Relaxed crystal structures

MnMoO4 (C2/m), relaxed in r2SCANh:
{"group": "C2/m", "cell": {"a": 10.479, "b": 9.483, "c": 7.14, "beta": 106.42}, "sites": [["Mn", "4g", 0, 0.6836, 0], ["Mn", "4i", 0.2942, 0, 0.6375], ["Mo", "4h", 0, 0.7502, 0.5], ["Mo", "4i", 0.2305, 0, 0.0947], ["O", "8j", 0.542, 0.1531, 0.3093], ["O", "4i", 0.3577, 0, 0.9636], ["O", "8j", 0.6361, 0.348, 0.0307], ["O", "4i", 0.3006, 0, 0.3485], ["O", "8j", 0.6378, 0.3541, 0.607]]}
